Relaxed structures: P-4m2 InGaAs2(100) [zincblende (110)] on Pnnm OsSb2(010)

3 cells of InGaAs2(100) on 4 of OsSb2(010), with [001] along [100]; the film is strained by +4.2% and +0.4% in the plane and −0.9% along its normal. The learned potential PET-MAD placed the film on the substrate, for up to three pairs of terminations. DFT then relaxed up to 6 Å on each side of the interface, with the rest of the substrate held and the rest of the film rigid, and the same atoms of each slab alone.

The interface (36 As, 18 Ga, 18 In, 28 Os and 56 Sb atoms), relaxed in r2SCAN+rVV10:
156
Lattice="0 5.95 0 -12.9023 0 0 0 0 60.48" pbc="T T F"
Sb -11.293 4.148 7.012
Sb -8.068 4.148 7.012
Sb -4.842 4.148 7.012
Sb -1.617 4.148 7.012
Os -9.679 5.864 8.248
Os -6.453 5.864 8.248
Os -3.227 5.864 8.248
Os -0.002 5.864 8.248
Sb -11.291 1.901 8.967
Sb -8.066 1.901 8.967
Sb -4.84 1.901 8.967
Sb -1.615 1.901 8.967
Sb -9.679 4.85 10.543
Sb -6.453 4.85 10.543
Sb -3.227 4.85 10.543
Sb -0.002 4.85 10.543
Os -11.293 2.957 11.446
Os -8.067 2.957 11.446
Os -4.841 2.957 11.446
Os -1.616 2.957 11.446
Sb -9.677 1.079 12.4
Sb -6.451 1.079 12.4
Sb -3.226 1.079 12.4
Sb 0 1.079 12.4
Sb -11.29 4.054 13.855
Sb -8.064 4.054 13.855
Sb -4.838 4.054 13.855
Sb -1.613 4.054 13.855
Os -9.677 0 14.803
Os -6.451 0 14.803
Os -3.226 0 14.803
Os 0 0 14.803
Sb -11.29 1.896 15.751
Sb -8.064 1.896 15.751
Sb -4.838 1.896 15.751
Sb -1.613 1.896 15.751
Sb -9.677 4.871 17.207
Sb -6.451 4.871 17.207
Sb -3.226 4.871 17.207
Sb 0 4.871 17.207
Os -11.29 2.975 18.155
Os -8.064 2.975 18.155
Os -4.838 2.975 18.155
Os -1.613 2.975 18.155
Sb -9.677 1.079 19.103
Sb -6.451 1.079 19.103
Sb -3.226 1.079 19.103
Sb 0 1.079 19.103
Sb -11.29 4.054 20.558
Sb -8.064 4.054 20.558
Sb -4.838 4.054 20.558
Sb -1.613 4.054 20.558
Os -9.677 0 21.506
Os -6.451 0 21.506
Os -3.226 0 21.506
Os 0 0 21.506
Sb -11.29 1.896 22.454
Sb -8.064 1.896 22.454
Sb -4.838 1.896 22.454
Sb -1.613 1.896 22.454
Sb -9.677 4.871 23.91
Sb -6.451 4.871 23.91
Sb -3.226 4.871 23.91
Sb 0 4.871 23.91
Os -4.848 2.978 24.846
Os -1.605 2.964 24.846
Os -11.281 2.986 24.863
Os -8.062 2.99 24.869
Sb -12.891 1.073 25.805
Sb -9.673 1.085 25.832
Sb -6.456 1.085 25.817
Sb -3.226 1.083 25.78
Sb -1.628 4.014 27.245
Sb -4.823 4.077 27.226
Sb -11.314 4.101 27.266
Sb -8.044 4.117 27.28
Os -3.196 0.03 28.095
Os -0.122 0.01 28.197
Os -6.336 0.064 28.248
Os -9.693 0.052 28.279
Sb -11.39 1.907 29.085
Sb -8.011 1.925 29.112
Sb -4.717 1.953 29.109
Sb -1.65 1.9 29.213
As -0.914 5.044 30.498
As -9.797 5.065 30.644
As -5.882 5.113 30.596
Ga -3.581 3.952 30.858
Ga -11.799 3.647 31.101
Ga -7.825 3.654 31.156
In -1.25 0.778 32.605
In -5.554 0.774 32.721
In -9.841 0.666 32.804
As -3.406 2.39 32.831
As -11.966 2.234 33.039
As -7.727 2.241 33.084
As -5.508 5.091 34.834
As -1.257 5.125 34.791
Ga -3.368 3.731 34.916
As -9.847 5.033 34.898
Ga -12.028 3.753 34.962
Ga -7.668 3.767 34.984
In -9.826 0.747 36.946
In -5.526 0.747 36.946
In -1.225 0.747 36.946
As -11.977 2.309 36.947
As -7.677 2.309 36.947
As -3.376 2.309 36.947
Ga -11.977 3.711 38.992
Ga -7.676 3.711 38.992
Ga -3.376 3.711 38.992
As -9.827 5.05 38.992
As -5.526 5.05 38.992
As -1.226 5.05 38.992
In -9.826 0.747 41.038
In -5.526 0.747 41.038
In -1.225 0.747 41.038
As -11.977 2.309 41.038
As -7.677 2.309 41.038
As -3.376 2.309 41.038
Ga -11.977 3.711 43.084
Ga -7.676 3.711 43.084
Ga -3.376 3.711 43.084
As -9.827 5.05 43.084
As -5.526 5.05 43.084
As -1.226 5.05 43.084
In -9.826 0.747 45.129
In -5.526 0.747 45.129
In -1.225 0.747 45.129
As -11.977 2.309 45.13
As -7.677 2.309 45.13
As -3.376 2.309 45.13
Ga -11.977 3.711 47.175
Ga -7.676 3.711 47.175
Ga -3.376 3.711 47.175
As -9.827 5.05 47.175
As -5.526 5.05 47.175
As -1.226 5.05 47.175
In -9.825 0.75 49.208
In -5.524 0.75 49.208
In -1.224 0.75 49.208
As -11.977 2.328 49.225
As -7.676 2.328 49.225
As -3.375 2.328 49.225
Ga -11.976 3.702 51.315
Ga -7.675 3.702 51.315
Ga -3.374 3.702 51.315
As -9.826 5.042 51.29
As -5.526 5.042 51.29
As -1.225 5.042 51.29
In -9.834 1.163 52.865
In -5.533 1.163 52.865
In -1.232 1.163 52.865
As -11.984 2.519 53.481
As -7.684 2.519 53.481
As -3.383 2.519 53.481

The strained slab of P-4m2 InGaAs2(100) [zincblende (110)] alone (36 As, 18 Ga and 18 In atoms), relaxed in r2SCAN+rVV10:
72
Lattice="0 5.95 0 -12.9023 0 0 0 0 36" pbc="T T F"
As -9.809 5.169 6.527
As -5.508 5.169 6.527
As -1.208 5.171 6.525
Ga -11.96 4.11 7.285
Ga -7.659 4.11 7.285
Ga -3.357 4.11 7.285
In -9.808 0.714 8.73
In -5.507 0.714 8.73
In -1.206 0.715 8.729
As -11.958 2.272 8.899
As -7.658 2.271 8.9
As -3.357 2.272 8.899
Ga -11.96 3.717 10.928
Ga -7.659 3.717 10.928
Ga -3.358 3.717 10.928
As -9.81 5.066 10.861
As -5.508 5.066 10.861
As -1.208 5.067 10.861
In -9.81 0.736 12.945
In -5.509 0.736 12.945
In -1.209 0.736 12.945
As -11.961 2.298 12.945
As -7.66 2.298 12.945
As -3.36 2.298 12.945
Ga -11.961 3.7 14.991
Ga -7.66 3.7 14.991
Ga -3.36 3.7 14.991
As -9.811 5.039 14.99
As -5.51 5.039 14.99
As -1.21 5.039 14.99
In -9.81 0.736 17.036
In -5.509 0.736 17.036
In -1.209 0.736 17.036
As -11.961 2.298 17.036
As -7.66 2.298 17.036
As -3.36 2.298 17.036
Ga -11.961 3.7 19.082
Ga -7.66 3.7 19.082
Ga -3.36 3.7 19.082
As -9.811 5.039 19.082
As -5.51 5.039 19.082
As -1.21 5.039 19.082
In -9.81 0.736 21.128
In -5.509 0.736 21.128
In -1.209 0.736 21.128
As -11.961 2.298 21.128
As -7.66 2.298 21.128
As -3.36 2.298 21.128
Ga -11.961 3.7 23.174
Ga -7.66 3.7 23.174
Ga -3.36 3.7 23.174
As -9.811 5.039 23.174
As -5.51 5.039 23.174
As -1.21 5.039 23.174
In -9.809 0.739 25.206
In -5.508 0.739 25.206
In -1.207 0.739 25.206
As -11.961 2.317 25.223
As -7.66 2.317 25.223
As -3.359 2.317 25.223
Ga -11.96 3.691 27.313
Ga -7.659 3.691 27.313
Ga -3.358 3.691 27.313
As -9.81 5.03 27.288
As -5.51 5.03 27.288
As -1.209 5.03 27.288
In -9.818 1.152 28.863
In -5.517 1.152 28.863
In -1.216 1.152 28.863
As -11.968 2.507 29.48
As -7.667 2.507 29.48
As -3.367 2.507 29.48

The interface (36 As, 18 Ga, 18 In, 28 Os and 56 Sb atoms), relaxed in r2SCAN+rVV10:
156
Lattice="0 5.95 0 -12.9023 0 0 0 0 60.48" pbc="T T F"
Sb -11.293 4.148 6.883
Sb -8.068 4.148 6.883
Sb -4.842 4.148 6.883
Sb -1.617 4.148 6.883
Os -9.679 5.864 8.119
Os -6.453 5.864 8.119
Os -3.227 5.864 8.119
Os -0.002 5.864 8.119
Sb -11.291 1.901 8.838
Sb -8.066 1.901 8.838
Sb -4.84 1.901 8.838
Sb -1.615 1.901 8.838
Sb -9.679 4.85 10.414
Sb -6.453 4.85 10.414
Sb -3.227 4.85 10.414
Sb -0.002 4.85 10.414
Os -11.293 2.957 11.318
Os -8.067 2.957 11.318
Os -4.841 2.957 11.318
Os -1.616 2.957 11.318
Sb -9.677 1.079 12.272
Sb -6.451 1.079 12.272
Sb -3.226 1.079 12.272
Sb 0 1.079 12.272
Sb -11.29 4.054 13.727
Sb -8.064 4.054 13.727
Sb -4.838 4.054 13.727
Sb -1.613 4.054 13.727
Os -9.677 0 14.675
Os -6.451 0 14.675
Os -3.226 0 14.675
Os 0 0 14.675
Sb -11.29 1.896 15.623
Sb -8.064 1.896 15.623
Sb -4.838 1.896 15.623
Sb -1.613 1.896 15.623
Sb -9.677 4.871 17.078
Sb -6.451 4.871 17.078
Sb -3.226 4.871 17.078
Sb 0 4.871 17.078
Os -11.29 2.975 18.026
Os -8.064 2.975 18.026
Os -4.838 2.975 18.026
Os -1.613 2.975 18.026
Sb -9.677 1.079 18.975
Sb -6.451 1.079 18.975
Sb -3.226 1.079 18.975
Sb 0 1.079 18.975
Sb -11.29 4.054 20.43
Sb -8.064 4.054 20.43
Sb -4.838 4.054 20.43
Sb -1.613 4.054 20.43
Os -9.677 0 21.378
Os -6.451 0 21.378
Os -3.226 0 21.378
Os 0 0 21.378
Sb -11.29 1.896 22.326
Sb -8.064 1.896 22.326
Sb -4.838 1.896 22.326
Sb -1.613 1.896 22.326
Sb -9.677 4.871 23.782
Sb -6.451 4.871 23.782
Sb -3.226 4.871 23.782
Sb 0 4.871 23.782
Os -11.286 2.993 24.748
Os -8.076 2.982 24.728
Os -4.833 2.97 24.71
Os -1.607 2.985 24.739
Sb -6.445 1.088 25.635
Sb -12.898 1.091 25.697
Sb -9.685 1.093 25.689
Sb -3.226 1.076 25.659
Sb -4.868 3.98 27.132
Sb -8.055 4.126 27.092
Sb -1.645 4.121 27.14
Sb -11.277 4.126 27.17
Os -6.401 0.038 27.941
Os -3.354 5.935 28.024
Os -0.006 0.036 28.132
Os -9.609 0.057 28.123
Sb -7.937 1.93 28.891
Sb -1.739 1.852 28.897
Sb -11.268 1.892 28.976
Sb -4.87 1.864 29.143
In -4.039 4.916 30.456
In -9.235 4.931 30.571
In -0.18 4.91 30.581
As -7.042 3.367 30.931
As -2.166 3.118 31.152
As -11.156 3.158 31.225
As -4.688 0.3 32.712
Ga -6.897 1.72 32.82
As -0.345 0.248 32.906
As -9.002 0.319 32.854
Ga -2.483 1.545 33.014
Ga -11.142 1.579 33.09
In -4.683 4.646 34.842
As -6.793 3.029 34.922
In -8.923 4.605 34.891
In -0.374 4.553 34.934
As -2.547 3.044 34.964
As -11.095 3.075 35.015
As -8.966 0.276 36.971
As -4.666 0.276 36.971
As -0.365 0.276 36.971
Ga -11.116 1.614 36.972
Ga -6.816 1.614 36.972
Ga -2.515 1.614 36.972
As -11.117 3.016 39.017
As -6.816 3.016 39.017
As -2.515 3.016 39.017
In -8.966 4.579 39.017
In -4.665 4.579 39.017
In -0.364 4.579 39.017
As -8.966 0.276 41.063
As -4.666 0.276 41.063
As -0.365 0.276 41.063
Ga -11.116 1.614 41.063
Ga -6.816 1.614 41.063
Ga -2.515 1.614 41.063
As -11.117 3.016 43.109
As -6.816 3.016 43.109
As -2.515 3.016 43.109
In -8.966 4.579 43.109
In -4.665 4.579 43.109
In -0.364 4.579 43.109
As -8.966 0.276 45.155
As -4.666 0.276 45.155
As -0.365 0.276 45.155
Ga -11.116 1.614 45.155
Ga -6.816 1.614 45.155
Ga -2.515 1.614 45.155
As -11.117 3.016 47.201
As -6.816 3.016 47.201
As -2.515 3.016 47.201
In -8.966 4.579 47.2
In -4.665 4.579 47.2
In -0.364 4.579 47.2
Ga -11.114 1.599 49.224
Ga -6.813 1.599 49.224
Ga -2.513 1.599 49.224
As -8.964 0.242 49.277
As -4.663 0.242 49.277
As -0.362 0.242 49.277
As -11.118 3.039 51.254
As -6.817 3.039 51.254
As -2.517 3.039 51.254
In -8.965 4.602 51.418
In -4.664 4.602 51.418
In -0.363 4.602 51.418
Ga -11.119 1.222 52.886
Ga -6.819 1.222 52.886
Ga -2.518 1.222 52.886
As -8.97 0.142 53.624
As -4.669 0.142 53.624
As -0.368 0.142 53.624

The strained slab of P-4m2 InGaAs2(100) [zincblende (110)] alone (36 As, 18 Ga and 18 In atoms), relaxed in r2SCAN+rVV10:
72
Lattice="0 5.95 0 -12.9023 0 0 0 0 36" pbc="T T F"
As -11.085 2.876 6.536
As -6.784 2.876 6.535
As -2.484 2.876 6.536
In -8.935 4.226 7.143
In -4.635 4.226 7.143
In -0.334 4.226 7.144
As -8.933 0.352 8.709
As -4.632 0.352 8.71
As -0.331 0.352 8.709
Ga -11.083 1.697 8.694
Ga -6.782 1.697 8.694
Ga -2.481 1.697 8.694
As -11.082 3.067 10.784
As -6.782 3.067 10.784
As -2.481 3.067 10.784
In -8.932 4.641 10.789
In -4.631 4.641 10.789
In -0.33 4.641 10.789
As -8.932 0.34 12.828
As -4.631 0.34 12.828
As -0.33 0.34 12.828
Ga -11.082 1.679 12.828
Ga -6.781 1.679 12.828
Ga -2.48 1.679 12.828
As -11.082 3.081 14.874
As -6.781 3.081 14.874
As -2.48 3.081 14.874
In -8.931 4.643 14.874
In -4.63 4.643 14.874
In -0.329 4.643 14.874
As -8.932 0.34 16.92
As -4.631 0.34 16.92
As -0.33 0.34 16.92
Ga -11.082 1.679 16.92
Ga -6.781 1.679 16.92
Ga -2.48 1.679 16.92
As -11.082 3.081 18.966
As -6.781 3.081 18.966
As -2.48 3.081 18.966
In -8.931 4.643 18.965
In -4.63 4.643 18.965
In -0.329 4.643 18.965
As -8.932 0.34 21.011
As -4.631 0.34 21.011
As -0.33 0.34 21.011
Ga -11.082 1.679 21.012
Ga -6.781 1.679 21.012
Ga -2.48 1.679 21.012
As -11.082 3.081 23.057
As -6.781 3.081 23.057
As -2.48 3.081 23.057
In -8.931 4.643 23.057
In -4.63 4.643 23.057
In -0.329 4.643 23.057
As -8.929 0.307 25.134
As -4.629 0.307 25.134
As -0.328 0.307 25.134
Ga -11.08 1.664 25.081
Ga -6.779 1.664 25.081
Ga -2.478 1.664 25.081
As -11.083 3.103 27.111
As -6.783 3.103 27.111
As -2.482 3.103 27.111
In -8.93 4.667 27.274
In -4.629 4.667 27.274
In -0.329 4.667 27.274
Ga -11.085 1.286 28.742
Ga -6.784 1.286 28.742
Ga -2.483 1.286 28.742
As -8.935 0.207 29.48
As -4.635 0.207 29.48
As -0.334 0.207 29.48
